Relaxed surfaces of InRbMo8O16 (P-1)

Miller indices refer to the conventional cell with roughly a = 5.8 Å, b = 5.0 Å, c = 12.8 Å, alpha = 91.0°, beta = 104.1°, gamma = 89.9°. A slab's termination, or an adsorbate's site, needn't be the most stable one. Unless it was free, the lattice is the bulk crystal's, which may come from another functional.

A (010) slab (3 In, 24 Mo, 48 O and 3 Rb atoms), relaxed in r2SCAN with the first 31 atoms held:
78
Lattice="5.7429 0 0 2.665 12.547 0 0 0 30.4975" pbc="T T F"
O 1.331 1.611 12.333
O 4.349 1.516 12.353
O 5.6 8.768 12.615
Rb 4.22 6.216 12.912
In 2.681 12.489 12.912
O 2.839 3.664 13.21
O 5.69 3.688 13.202
O 7.108 10.821 13.491
O 4.09 10.916 13.472
Mo 1.41 2.638 14.244
Mo 4.255 2.633 14.219
Mo 2.803 9.656 14.502
Mo 5.563 9.721 14.505
O 2.829 1.295 14.719
O 5.707 1.27 14.702
O 7.025 8.389 15.005
O 4.207 8.301 15.111
O 4.248 4.073 15.676
O 1.43 3.986 15.782
O 2.748 11.105 16.085
O 5.627 11.08 16.068
Mo 2.892 2.653 16.282
Mo 5.652 2.718 16.285
Mo 7.045 9.737 16.543
Mo 4.2 9.742 16.568
O 4.365 1.458 17.315
O 1.347 1.553 17.296
O 2.766 8.687 17.585
O 5.616 8.71 17.577
Rb 4.235 6.158 17.875
In 2.697 12.432 17.875
In 0.085 0.023 7.67
O 5.712 3.693 8.244
O 2.782 3.788 8.311
O 4.125 10.94 8.553
O 7.145 10.939 8.551
Mo 4.225 2.88 9.215
Mo 1.385 2.812 9.285
Rb 5.846 6.19 9.281
Mo 5.639 10.093 9.523
O 2.835 1.477 9.582
Mo 2.769 9.904 9.614
O 5.651 1.447 9.673
O 4.262 8.609 9.901
O 7.021 8.614 9.884
O 4.239 4.217 10.7
O 1.402 4.087 10.807
O 5.644 11.345 11.035
O 2.747 11.237 11.127
Mo 2.906 2.712 11.327
Mo 5.607 2.785 11.323
Mo 4.282 9.903 11.612
Mo 6.975 9.867 11.619
O 2.782 8.826 12.557
O 5.711 3.737 18.12
O 2.887 3.534 18.207
O 4.134 10.893 18.415
O 7.143 10.748 18.459
Mo 1.299 2.592 19.119
Mo 4.387 2.558 19.173
Mo 5.526 9.689 19.424
Mo 2.891 9.605 19.454
O 2.85 1.29 19.743
O 5.741 1.076 19.751
O 7.062 8.389 20.032
O 4.254 8.215 20.137
O 1.579 3.739 20.812
O 4.493 3.814 20.831
O 2.968 10.918 21.079
O 5.807 10.87 21.098
Mo 3.103 2.444 21.284
Mo 5.921 2.393 21.305
Mo 4.407 9.539 21.614
Mo 7.319 9.579 21.565
O 1.549 1.626 22.272
O 4.379 1.746 22.407
O 5.767 8.78 22.588
O 2.839 8.922 22.718

A (010) slab (3 In, 24 Mo, 48 O and 3 Rb atoms), relaxed in r2SCAN:
78
Lattice="5.7429 0 0 2.665 12.547 0 0 0 30.2227" pbc="T T F"
O 1.394 2.719 7.414
O 5.624 9.58 7.658
O 4.232 4.012 7.956
O 2.741 11.096 8.535
Mo 2.934 2.707 8.573
Mo 5.607 2.802 8.559
Mo 4.195 9.763 8.888
Mo 7.043 9.751 8.911
O 4.352 1.518 9.498
O 1.358 1.553 9.592
O 2.748 8.691 9.838
O 5.603 8.719 9.95
In 2.784 12.45 10.233
O 5.699 3.637 10.319
O 2.852 3.65 10.298
Rb 4.309 6.158 10.618
O 4.132 10.797 10.696
O 7.1 10.817 10.691
Mo 1.439 2.599 11.432
Mo 4.235 2.564 11.46
Mo 2.724 9.596 11.82
Mo 5.611 9.657 11.817
O 2.824 1.249 12.004
O 5.72 1.25 11.957
O 4.188 8.296 12.421
O 7.019 8.293 12.399
O 4.249 4.048 12.847
O 1.438 4.057 12.86
O 2.721 11.103 13.294
O 5.61 11.086 13.282
Mo 2.829 2.691 13.471
Mo 5.725 2.756 13.465
Mo 7.017 9.743 13.84
Mo 4.184 9.771 13.841
O 4.362 1.548 14.541
O 1.338 1.561 14.535
O 2.736 8.725 14.92
O 5.593 8.739 14.915
Rb 4.22 6.216 15.111
In 2.681 12.489 15.111
O 2.847 3.693 15.308
O 5.703 3.707 15.302
O 4.077 10.884 15.682
O 7.101 10.871 15.688
Mo 1.422 2.689 16.383
Mo 4.255 2.661 16.382
Mo 2.715 9.676 16.758
Mo 5.611 9.741 16.751
O 2.829 1.346 16.941
O 5.718 1.329 16.928
O 4.19 8.384 17.375
O 7.001 8.375 17.362
O 1.421 4.139 17.823
O 4.251 4.136 17.802
O 5.615 11.183 18.219
O 2.719 11.182 18.266
Mo 2.828 2.775 18.406
Mo 5.715 2.836 18.403
Mo 7 9.833 18.791
Mo 4.204 9.868 18.763
O 1.34 1.615 19.532
O 4.307 1.635 19.527
Rb 4.131 6.274 19.604
O 2.74 8.795 19.904
O 5.587 8.782 19.925
In 8.321 12.529 19.99
O 2.836 3.713 20.273
O 5.691 3.741 20.385
O 7.081 10.879 20.631
O 4.087 10.914 20.725
Mo 1.397 2.681 21.312
Mo 4.244 2.669 21.335
O 5.698 1.336 21.687
Mo 2.832 9.63 21.664
Mo 5.505 9.724 21.65
O 4.207 8.42 22.266
O 2.815 2.852 22.565
O 7.046 9.713 22.809

A (010) slab (3 In, 24 Mo, 48 O and 3 Rb atoms), relaxed in r2SCAN:
78
Lattice="5.7429 0 0 2.665 12.547 0 0 0 30.2227" pbc="T T F"
O 1.401 2.872 7.473
O 5.625 9.715 7.6
O 4.247 4.16 8.032
O 2.767 11.232 8.503
Mo 2.957 2.819 8.63
Mo 5.601 2.926 8.604
Mo 4.199 9.875 8.838
Mo 7.046 9.897 8.839
O 4.361 1.584 9.515
O 1.38 1.654 9.624
O 2.727 8.807 9.766
O 5.626 8.814 9.87
In 0.154 0.003 10.222
O 2.826 3.757 10.349
O 5.712 3.702 10.39
Rb 4.338 6.242 10.515
O 4.135 10.823 10.696
O 7.106 10.934 10.663
Mo 4.207 2.638 11.465
Mo 1.451 2.668 11.482
Mo 2.642 9.666 11.743
Mo 5.671 9.726 11.739
O 2.832 1.294 12.037
O 5.705 1.319 11.962
O 4.179 8.406 12.267
O 7.009 8.307 12.356
O 4.237 4.11 12.868
O 1.439 4.045 13.004
O 2.698 11.134 13.281
O 5.629 11.108 13.283
Mo 2.889 2.699 13.532
Mo 5.66 2.777 13.508
Mo 7.02 9.739 13.822
Mo 4.174 9.811 13.758
O 1.338 1.611 14.544
O 4.368 1.53 14.587
O 2.767 8.734 14.833
O 5.554 8.753 14.82
Rb 4.22 6.216 15.111
In 2.681 12.489 15.111
O 2.886 3.679 15.403
O 5.672 3.698 15.389
O 4.071 10.902 15.636
O 7.102 10.821 15.678
Mo 1.42 2.693 16.4
Mo 4.265 2.621 16.465
Mo 2.779 9.655 16.714
Mo 5.551 9.733 16.691
O 2.811 1.324 16.94
O 5.742 1.298 16.941
O 7 8.387 17.219
O 4.202 8.322 17.354
O 1.43 4.125 17.867
O 4.26 4.025 17.956
O 5.607 11.138 18.186
O 2.735 11.113 18.261
Mo 2.768 2.706 18.484
Mo 5.797 2.766 18.48
Mo 6.988 9.764 18.741
Mo 4.233 9.794 18.757
O 4.305 1.609 19.526
O 1.334 1.498 19.56
Rb 4.102 6.19 19.708
O 2.727 8.73 19.833
O 5.613 8.675 19.873
In 8.285 12.429 20.001
O 2.814 3.618 20.353
O 5.713 3.625 20.456
O 7.06 10.778 20.598
O 4.078 10.848 20.708
Mo 1.393 2.535 21.384
Mo 4.241 2.557 21.384
Mo 2.839 9.506 21.619
Mo 5.482 9.613 21.593
O 5.672 1.2 21.72
O 4.192 8.272 22.191
O 2.814 2.717 22.622
O 7.038 9.56 22.75

A (012) slab (4 In, 32 Mo, 64 O and 4 Rb atoms), relaxed in r2SCAN with the first 34 atoms held:
104
Lattice="5.7429 0 0 2.6334 16.0881 0 0 0 30.9261" pbc="T T F"
Mo 4.152 11.67 13.002
Mo 6.998 11.682 12.979
O 2.718 10.213 13.152
O 5.568 10.236 13.16
O 5.579 13.032 13.434
O 2.701 13.041 13.463
O 8.325 16.029 14.047
O 5.446 16.038 14.076
O 2.824 2.746 14.35
O 5.674 2.769 14.358
Mo 1.394 1.3 14.531
Mo 4.24 1.311 14.508
O 4.175 8.328 14.837
O 6.993 8.463 14.807
O 7.077 11.311 15.117
Mo 2.772 9.771 15.193
Mo 5.531 9.82 15.236
O 4.059 11.398 15.16
Rb 4.204 4.938 15.69
In 2.649 12.982 15.69
Mo 2.877 0.055 16.144
Mo 5.636 0.104 16.187
O 6.982 14.565 16.22
O 3.965 14.652 16.264
O 4.232 1.547 16.543
O 1.414 1.412 16.573
Mo 7.013 8.575 16.849
Mo 4.168 8.564 16.873
O 2.734 7.106 17.022
O 5.584 7.129 17.03
O 2.717 9.934 17.333
O 5.595 9.925 17.304
O 2.598 12.922 17.917
O 5.462 12.931 17.946
O 1.357 7.336 7.866
In 0.546 1.961 8.245
O 5.554 15.468 8.298
O 4.224 5.022 8.562
O 1.374 5.067 8.692
Mo 2.899 6.51 8.722
Mo 5.579 6.464 8.722
Rb 5.656 10.397 8.767
O 4.243 7.927 9.012
O 2.696 13.208 9.157
Mo 4.023 14.668 9.214
Mo 7.081 14.686 9.188
O 5.557 13.278 9.297
O 0.042 0.176 9.629
O 2.776 3.019 10.231
O 5.693 3.085 10.241
O 2.832 6.03 10.59
O 5.656 5.989 10.573
Mo 4.193 4.396 10.658
Mo 1.408 4.463 10.669
O 4.166 11.403 10.983
O 6.988 11.481 10.956
O 4.034 14.53 11.2
O 7.064 14.451 11.168
Mo 2.745 12.823 11.323
Mo 5.54 12.886 11.355
In 5.714 0.079 11.798
Rb 4.21 7.922 12.138
Mo 2.802 3.195 12.287
Mo 5.683 3.275 12.323
O 1.321 1.675 12.394
O 4.312 1.651 12.377
O 1.411 4.613 12.722
O 4.21 4.636 12.684
O 5.511 15.736 18.214
O 8.299 15.755 18.225
Mo 4.05 14.329 18.381
Mo 6.89 14.251 18.391
O 1.251 5.345 18.729
O 4.188 5.217 18.768
O 7.071 8.229 18.97
O 4.073 8.286 19.003
Mo 2.765 6.641 19.081
Mo 5.547 6.721 19.124
Rb 4.189 1.965 19.412
In 2.618 9.85 19.557
Mo 5.417 13.07 20.027
Mo 2.68 13.119 20.07
O 3.983 11.466 20.177
O 6.96 11.55 20.208
O 6.897 14.424 20.42
O 4.067 14.556 20.401
Mo 4.168 5.543 20.801
Mo 1.27 5.577 20.789
O 2.68 4.029 20.945
O 5.628 4.018 20.948
O 2.735 6.924 21.122
O 5.571 6.944 21.161
O 2.584 9.973 21.711
O 5.454 12.633 22.031
O 2.628 12.618 22.162
Mo 4.043 11.198 22.271
Mo 6.905 11.236 22.265
O 4.157 2.471 22.892
Mo 2.642 3.64 22.875
Mo 5.675 3.636 22.882
O 4.155 4.989 22.883
O 1.285 5.153 22.854
O 5.482 10.579 23.337
O 1.289 2.922 23.977

A (011) slab (3 In, 24 Mo, 48 O and 3 Rb atoms), relaxed in r2SCAN with the first 35 atoms held:
78
Lattice="5.7429 0 0 2.6492 13.5462 0 0 0 29.6175" pbc="T T F"
O 5.691 0.58 12.328
O 2.813 0.597 12.353
Mo 1.394 2.02 12.403
Mo 4.24 2.024 12.378
Rb 4.204 5.837 12.475
Mo 7.013 9.655 12.546
Mo 4.168 9.65 12.572
O 2.717 11.095 12.622
O 5.595 11.078 12.596
O 2.734 8.296 13.132
O 5.584 8.321 13.133
Mo 2.877 1.288 14.305
Mo 5.636 1.347 14.332
O 1.414 2.711 14.328
O 4.232 2.832 14.261
O 7.092 9.91 14.701
O 4.075 10.006 14.717
In 2.665 11.675 14.773
O 6.998 13.344 14.829
O 3.98 13.439 14.845
O 7.009 7.093 15.218
Mo 2.788 8.456 15.214
Mo 5.547 8.516 15.241
O 4.191 6.972 15.285
O 2.839 1.483 16.413
O 5.69 1.507 16.414
O 2.613 12.254 16.924
O 5.478 12.271 16.95
Mo 1.41 0.149 17
Mo 4.255 0.153 16.974
Rb 4.22 3.966 17.071
Mo 7.029 7.783 17.143
Mo 4.184 7.779 17.168
O 2.732 9.224 17.218
O 5.611 9.207 17.193
O 5.588 11.86 6.775
Mo 7.009 11.527 7.995
Mo 4.16 11.566 7.984
O 2.69 12.926 8.159
O 2.739 10.235 8.473
O 5.565 10.229 8.583
O 1.365 3.637 8.704
O 4.192 4.652 9.72
Mo 2.907 3.2 9.777
Mo 5.576 3.313 9.799
O 7.07 11.787 10.058
O 4.1 11.869 10.063
In 0.059 0.006 10.227
O 4.335 1.74 10.192
O 1.322 1.761 10.3
O 7.013 8.946 10.632
Mo 2.786 10.302 10.617
Mo 5.541 10.359 10.642
O 4.181 8.83 10.712
O 2.8 3.396 11.737
O 5.696 3.417 11.756
O 2.751 6.353 17.737
O 5.618 6.378 17.788
O 4.237 0.974 18.85
O 1.411 0.885 18.908
Mo 2.555 13.034 18.924
Mo 5.519 12.975 18.898
O 7.096 7.957 19.291
O 4.074 8.077 19.312
In 2.602 9.748 19.355
O 3.992 11.542 19.479
O 6.972 11.473 19.475
Mo 2.919 6.391 19.664
Mo 5.478 6.585 19.731
O 4.219 4.997 19.89
Rb 2.736 2.595 20.698
O 1.384 5.83 20.681
O 5.496 13.184 20.967
O 2.591 13.132 21.057
O 2.623 10.418 21.413
Mo 4.056 11.819 21.542
Mo 6.903 11.793 21.553
O 5.477 11.545 22.775

A (011) slab (3 In, 24 Mo, 48 O and 3 Rb atoms), relaxed in r2SCAN with the first 26 atoms held:
78
Lattice="5.7429 0 0 2.6492 13.5462 0 0 0 28.5605" pbc="T T F"
O 4.217 4.703 12.546
Mo 2.861 3.159 12.59
Mo 5.62 3.219 12.617
O 1.399 4.582 12.613
O 7.077 11.782 12.986
O 4.059 11.877 13.002
In 0 0 13.058
O 4.333 1.669 13.114
O 1.315 1.764 13.13
O 6.993 8.964 13.503
Mo 2.772 10.328 13.499
Mo 5.531 10.387 13.526
O 4.175 8.843 13.57
O 2.824 3.354 14.698
O 5.674 3.379 14.699
O 2.813 0.597 15.235
O 5.691 0.58 15.21
Mo 1.394 2.02 15.285
Mo 4.24 2.024 15.259
Rb 4.204 5.837 15.356
Mo 7.013 9.655 15.428
Mo 4.168 9.65 15.453
O 2.717 11.095 15.503
O 5.595 11.078 15.478
O 2.734 8.296 16.013
O 5.584 8.321 16.014
O 1.345 5.656 7.064
In 0.47 1.839 7.385
Mo 2.867 5.212 8.156
Mo 5.573 5.244 8.162
O 4.205 6.622 8.175
O 7.079 13.511 8.322
O 1.482 0.001 8.351
O 4.232 3.803 8.488
O 1.342 3.772 8.595
O 4.179 10.93 8.857
O 7.022 10.908 8.855
Mo 2.717 12.299 8.986
Mo 5.612 12.368 8.983
O 2.784 5.276 10.099
O 5.672 5.286 10.106
O 2.806 2.443 10.655
O 5.662 2.444 10.675
Mo 1.366 3.846 10.679
Mo 4.231 3.846 10.678
Mo 4.179 11.535 10.879
Mo 7.008 11.488 10.875
O 2.706 12.998 10.92
O 5.614 13.008 10.861
Rb 4.201 7.655 10.996
O 2.748 10.156 11.412
O 5.567 10.162 11.409
O 4.234 2.861 17.118
Mo 2.878 1.313 17.196
Mo 5.621 1.366 17.218
O 1.401 2.727 17.207
O 7.086 9.904 17.579
O 4.09 10.035 17.592
In 2.654 11.645 17.665
O 6.976 13.354 17.785
O 3.997 13.478 17.792
O 7.012 7.074 18.132
Mo 2.821 8.452 18.095
Mo 5.519 8.529 18.119
O 4.2 6.91 18.22
O 2.864 1.513 19.254
O 5.663 1.505 19.364
Rb 4.132 4.258 19.581
O 2.643 12.36 19.705
Mo 4.263 0.14 19.869
Mo 1.405 0.201 19.863
Mo 4.19 7.73 20.05
Mo 7.059 7.72 20.002
O 2.75 9.142 20.081
O 5.622 9.138 20.128
O 2.726 6.564 20.678
O 5.624 6.554 20.661
O 5.48 13.448 21.081

A (012) slab (4 In, 32 Mo, 64 O and 4 Rb atoms), relaxed in r2SCAN:
104
Lattice="5.7429 0 0 2.6334 16.0881 0 0 0 30.7957" pbc="T T F"
O 2.805 9.316 8.006
O 5.676 9.278 8.069
O 2.802 11.939 8.22
O 5.699 11.926 8.186
Mo 4.238 10.645 8.482
Mo 7.112 10.638 8.529
O 1.52 1.948 8.667
O 4.253 1.942 8.654
O 1.352 4.636 9.098
O 4.439 4.628 9.098
Mo 5.753 3.07 9.228
Mo 2.894 3.317 9.29
In 5.786 6.177 9.732
Rb 4.16 14.032 9.718
Mo 2.909 9.328 10.104
O 4.364 7.738 10.197
O 1.336 7.869 10.231
Mo 5.605 9.403 10.157
O 7.164 10.726 10.512
O 4.223 10.913 10.461
O 2.854 0.341 10.826
Mo 4.223 1.845 10.792
Mo 1.551 1.884 10.81
O 5.786 0.466 10.89
O 5.743 3.216 11.267
O 2.909 3.361 11.258
O 5.741 6.148 11.933
O 2.802 6.172 11.929
O 2.886 8.957 12.201
O 5.654 8.96 12.22
Mo 4.257 7.469 12.378
Mo 1.418 7.58 12.375
O 4.097 14.559 12.541
O 6.935 14.725 12.511
O 4.352 1.485 12.871
O 1.383 1.572 12.912
Mo 2.719 16.03 12.907
Mo 5.447 16.048 12.95
In 5.654 3.136 13.494
Rb 4.192 11.148 13.462
Mo 2.761 6.267 13.998
Mo 5.794 6.325 14.046
O 1.315 4.692 14.078
O 4.332 4.776 14.104
O 4.247 7.623 14.424
O 1.435 7.769 14.409
Mo 4.099 14.763 14.578
Mo 6.956 14.834 14.552
O 2.618 13.339 14.707
O 5.557 13.365 14.721
O 2.874 0.059 15.015
O 0.043 0.072 15.056
O 5.685 3.035 15.739
O 2.853 3.048 15.781
O 2.804 5.83 16.075
O 5.742 5.856 16.089
Mo 1.405 4.36 16.243
Mo 4.261 4.432 16.218
O 6.926 11.425 16.387
O 4.113 11.572 16.372
Mo 2.567 12.87 16.749
O 4.028 14.418 16.692
O 7.045 14.503 16.718
Mo 5.6 12.927 16.797
Rb 4.169 8.047 17.334
In 2.707 16.059 17.302
Mo 2.914 3.147 17.846
O 4.344 1.535 17.884
O 1.375 1.621 17.925
Mo 5.642 3.164 17.889
O 1.426 4.469 18.285
O 4.264 4.636 18.255
Mo 6.943 11.615 18.421
Mo 4.103 11.726 18.418
O 2.706 10.234 18.576
O 5.474 10.238 18.595
O 2.619 13.047 18.863
O 5.559 13.022 18.867
O 5.452 15.833 19.538
O 2.618 15.979 19.529
O 5.684 2.64 19.906
Mo 4.176 1.222 19.986
Mo 1.504 1.262 20.003
O 2.874 2.766 19.969
O 4.138 8.282 20.334
O 6.94 8.468 20.284
Mo 2.755 9.791 20.639
O 7.025 11.326 20.564
O 3.996 11.456 20.599
Mo 5.451 9.867 20.692
Rb 4.201 5.163 21.078
In 2.574 13.018 21.063
Mo 5.467 15.877 21.506
Mo 5.717 0.036 21.568
O 3.922 14.566 21.698
O 7.008 14.559 21.698
O 1.474 1.164 22.142
O 4.207 1.158 22.129
Mo 4.123 8.55 22.314
Mo 6.991 8.557 22.266
O 2.662 7.268 22.609
O 5.559 7.255 22.575
O 2.684 9.916 22.727
O 5.556 9.878 22.79

A (01-1) slab (3 In, 24 Mo, 48 O and 3 Rb atoms), relaxed in r2SCAN with the first 43 atoms held:
78
Lattice="5.7429 0 0 2.6808 13.4392 0 0 0 32.3463" pbc="T T F"
O 1.425 0.523 12.641
O 4.248 6.638 12.583
O 4.443 0.442 12.694
O 2.829 3.703 12.72
O 5.707 3.673 12.713
O 1.43 6.596 12.714
Mo 5.652 5.604 13.65
Mo 2.892 5.542 13.671
Rb 4.235 9.388 13.857
Mo 5.579 13.233 14.042
Mo 2.819 13.172 14.063
O 2.962 1.634 14.993
O 5.826 1.663 15
O 1.347 4.894 15.019
O 7.041 12.18 14.999
O 4.365 4.813 15.072
O 2.855 7.126 15.075
O 5.705 7.145 15.059
O 4.223 12.137 15.131
Mo 4.38 0.561 15.931
Mo 1.535 0.575 15.952
In 5.774 3.558 16.173
Mo 4.271 6.54 16.394
Mo 1.426 6.554 16.416
O 4.264 8.417 17.216
O 4.459 2.221 17.327
O 1.441 2.302 17.274
O 5.723 5.452 17.346
O 7.189 8.375 17.347
O 2.781 13.409 17.287
O 5.632 13.428 17.271
O 2.844 5.482 17.353
Mo 2.908 7.321 18.304
Mo 5.668 7.383 18.283
Rb 4.251 11.167 18.49
Mo 5.897 1.511 18.696
Mo 2.914 1.573 18.675
O 4.376 0.519 19.632
O 2.977 3.412 19.626
O 5.842 3.442 19.633
O 4.381 6.592 19.705
O 1.363 6.673 19.652
O 1.558 0.477 19.763
O 1.376 3.534 7.937
O 4.217 4.989 8.019
Mo 2.929 3.919 9.039
Mo 5.583 4.014 8.977
Rb 4.293 7.63 9.677
O 5.619 11.615 10.205
O 4.348 3.096 10.342
O 1.34 3.192 10.385
O 2.812 5.405 10.356
O 5.71 5.398 10.38
O 2.718 13.417 10.456
Mo 4.202 12.322 11.249
Mo 7.039 12.284 11.307
In 5.811 1.844 11.54
Mo 1.424 4.781 11.772
Mo 4.23 4.758 11.761
O 2.778 11.671 12.558
O 5.588 11.696 12.631
O 2.898 8.84 19.716
O 5.709 8.896 19.809
Mo 1.565 2.34 20.575
Mo 4.389 2.338 20.578
In 5.739 5.264 20.786
Mo 7.188 8.251 21.037
Mo 4.289 8.212 21.09
O 4.468 3.956 21.943
O 5.771 7.108 21.877
O 2.992 1.779 21.997
O 5.84 1.758 21.984
O 1.462 4.037 22.023
O 2.866 8.843 22.15
Mo 5.971 3.114 23.347
Mo 2.884 3.216 23.293
O 1.6 2.219 24.339
O 4.434 3.582 24.386

A (001) slab (2 In, 16 Mo, 32 O and 2 Rb atoms), relaxed in r2SCAN:
52
Lattice="7.5781 0 0 -1.1022 7.5216 0 0 0 28.4462" pbc="T T F"
Rb 0.041 6.506 8.221
O 2.893 1.036 10.059
O 0.77 3.064 10.145
O 6.18 4.849 10.059
O 4.022 6.81 10.141
O 0.213 0.141 10.481
O 5.618 2.038 10.5
O 3.445 3.909 10.479
O 1.27 5.802 10.506
Mo 2.274 2.452 11.397
Mo 5.502 6.218 11.418
Mo 4.348 0.651 11.459
Mo -0.21 1.902 11.516
Mo 5.203 3.736 11.492
Mo 0.014 4.404 11.484
Mo 3.043 5.652 11.514
Mo 0.874 7.506 11.544
O 6.191 0.41 12.563
O 3.926 2.405 12.644
O 1.852 4.17 12.563
O -0.418 6.158 12.667
O 6.609 3.198 12.845
O 1.199 1.317 12.882
O 4.443 5.058 12.869
O 2.301 6.96 12.854
In 0 0 14.223
In 3.238 3.761 14.223
O 4.175 0.562 15.592
O 2.033 2.464 15.577
O -0.133 4.324 15.601
O 5.277 6.204 15.564
O 6.894 1.364 15.779
O 2.55 5.117 15.802
O 4.624 3.352 15.883
O 0.285 7.111 15.884
Mo 5.601 0.016 16.903
Mo 3.433 1.87 16.932
Mo 6.686 5.62 16.93
Mo 0.974 1.303 17.028
Mo 6.462 3.118 16.962
Mo 1.273 3.786 16.955
Mo 4.202 5.069 17.049
Mo 2.128 6.87 16.988
O 5.206 1.72 17.94
O 0.858 5.484 17.946
O 3.031 3.613 17.968
O 6.263 7.38 17.965
O 2.454 0.711 18.305
O 5.706 4.458 18.301
O 0.296 2.672 18.387
O 3.583 6.486 18.387
Rb 6.435 1.015 20.225

A (11-1) slab (3 In, 24 Mo, 48 O and 3 Rb atoms), relaxed in r2SCAN with the first 30 atoms held:
78
Lattice="7.5781 0 0 2.1093 12.6523 0 0 0 26.7042" pbc="T T F"
O 2.458 3.951 11.195
O 3.31 11.147 11.296
O 4.191 1.289 11.679
O 5.029 8.387 11.901
Mo 5.607 2.68 12.047
O 7.365 3.735 12.072
Mo 6.462 9.842 12.132
O 8.301 10.952 12.226
In 0 0 12.417
O 1.386 1.7 12.608
Mo 3.226 2.81 12.702
O 2.323 8.917 12.762
Mo 4.08 9.973 12.787
O 4.658 4.265 12.933
O 5.496 11.364 13.155
O 6.377 1.506 13.539
O 7.229 8.701 13.64
Mo 7.78 2.933 13.947
O 1.967 3.958 13.96
O 2.796 11.274 13.968
Mo 8.718 10.03 14.076
Rb 3.225 6.569 14.282
Mo 5.31 3.108 14.488
O 3.653 1.864 14.596
O 4.482 9.181 14.604
Mo 6.247 10.205 14.617
O 6.799 4.437 14.924
O 7.65 11.633 15.025
O 0.953 1.775 15.409
O 1.791 8.873 15.631
O 2.311 0.633 7.284
O 7.105 0.919 7.611
O 8.231 8.659 7.816
In 6.477 12.255 7.835
Mo 1.061 0.158 8.395
Mo 2.168 9.617 8.5
O 3.731 10.931 8.505
O 4.678 1.448 8.872
O 7.873 3.504 9.036
Mo 6.632 2.095 9.061
O 5.689 8.711 9.082
Mo 7.375 9.683 9.229
O 8.92 11.158 9.428
O 2.963 8.348 9.708
O 1.899 1.07 9.879
Mo 3.468 2.397 10.245
O 5.27 3.445 10.209
Mo 4.466 9.673 10.319
O 6.142 10.873 10.337
Rb 6.241 6.131 10.508
Mo 0.951 2.624 10.736
O 7.693 8.629 10.847
O 6.854 1.335 10.916
Mo 1.831 9.768 10.886
Mo 2.387 3.136 15.79
O 4.125 4.227 15.796
Mo 3.267 10.304 15.922
O 5.001 11.534 15.927
In 4.371 0.48 16.114
Rb 7.317 6.798 16.207
O 5.699 2.156 16.385
Mo 7.489 3.23 16.405
O 6.554 9.296 16.536
Mo 8.323 10.408 16.528
O 1.395 4.63 16.872
O 2.241 11.793 17.004
O 3.175 1.933 17.327
O 3.848 9.07 17.491
Mo 4.688 3.521 17.618
Mo 5.368 10.511 17.578
O 6.97 11.672 17.593
O 6.235 4.431 17.673
Mo 2.037 3.335 18.198
O 0.495 2.377 18.253
Mo 2.86 10.541 18.328
O 8.85 9.629 18.419
O 3.66 3.606 19.197
O 4.508 10.981 19.224
